Relaxed structures: SiI3At

Hydrostatic pressure was applied to SiI3At. The atoms and the lattice relaxed at each pressure.

SiI3At (Pmn21), at 2 GPa, relaxed in HSE06+D3 (VASP):
{"group": "Pmn2_1", "cell": {"a": 8.236, "b": 6.951, "c": 6.668}, "sites": [["At", "2a", 0, 0.173, 0.8756], ["I", "2a", 0, 0.8145, 0.3608], ["I", "4b", 0.2376, 0.6665, 0.8696], ["Si", "2a", 0, 0.8327, 0.9984]]}

SiI3At (Pmn21), at 2 GPa, relaxed in rev-vdW-DF2 (VASP):
{"group": "Pmn2_1", "cell": {"a": 8.106, "b": 6.879, "c": 6.582}, "sites": [["At", "2a", 0, 0.1825, 0.8705], ["I", "2a", 0, 0.8164, 0.372], ["I", "4b", 0.2441, 0.6649, 0.8659], ["Si", "2a", 0, 0.8356, 0.9997]]}

SiI3At (Pmn21), at 2 GPa, relaxed in r2SCAN+D3(BJ) (VASP):
{"group": "Pmn2_1", "cell": {"a": 8.168, "b": 6.929, "c": 6.623}, "sites": [["At", "2a", 0, 0.1755, 0.8728], ["I", "2a", 0, 0.8168, 0.3651], ["I", "4b", 0.2405, 0.6654, 0.8687], ["Si", "2a", 0, 0.8329, 0.9987]]}

SiI3At (Pmn21), at 4 GPa, relaxed in HSE06+D3 (VASP):
{"group": "Pmn2_1", "cell": {"a": 7.912, "b": 6.765, "c": 6.458}, "sites": [["At", "2a", 0, 0.1807, 0.8686], ["I", "2a", 0, 0.8188, 0.3721], ["I", "4b", 0.2459, 0.6642, 0.8667], ["Si", "2a", 0, 0.8346, 0.9998]]}

SiI3At (Pmn21), at 4 GPa, relaxed in rev-vdW-DF2 (VASP):
{"group": "Pmn2_1", "cell": {"a": 7.85, "b": 6.725, "c": 6.421}, "sites": [["At", "2a", 0, 0.1885, 0.8651], ["I", "2a", 0, 0.8208, 0.3813], ["I", "4b", 0.2496, 0.3371, 0.3632], ["Si", "2a", 0, 0.8373, 0.0012]]}

SiI3At (Pmn21), at 4 GPa, relaxed in r2SCAN+D3(BJ) (VASP):
{"group": "Pmn2_1", "cell": {"a": 7.898, "b": 6.771, "c": 6.457}, "sites": [["At", "2a", 0, 0.1819, 0.8672], ["I", "2a", 0, 0.8204, 0.3741], ["I", "4b", 0.2474, 0.6636, 0.8664], ["Si", "2a", 0, 0.8349, 0.9999]]}

SiI3At (Pmn21), at 6 GPa, relaxed in HSE06+D3 (VASP):
{"group": "Pmn2_1", "cell": {"a": 7.71, "b": 6.641, "c": 6.325}, "sites": [["At", "2a", 0, 0.1862, 0.8647], ["I", "2a", 0, 0.822, 0.3795], ["I", "4b", 0.249, 0.3379, 0.3648], ["Si", "2a", 0, 0.8365, 0.0003]]}

SiI3At (Pmn21), at 6 GPa, relaxed in rev-vdW-DF2 (VASP):
{"group": "Pmn2_1", "cell": {"a": 7.682, "b": 6.607, "c": 6.308}, "sites": [["At", "2a", 0, 0.1924, 0.8613], ["I", "2a", 0, 0.8233, 0.3873], ["I", "4b", 0.2449, 0.3381, 0.3615], ["Si", "2a", 0, 0.838, 0.0024]]}

SiI3At (Pmn21), at 6 GPa, relaxed in r2SCAN+D3(BJ) (VASP):
{"group": "Pmn2_1", "cell": {"a": 7.726, "b": 6.654, "c": 6.342}, "sites": [["At", "2a", 0, 0.1866, 0.864], ["I", "2a", 0, 0.823, 0.3803], ["I", "4b", 0.2485, 0.3377, 0.3644], ["Si", "2a", 0, 0.8361, 0.001]]}
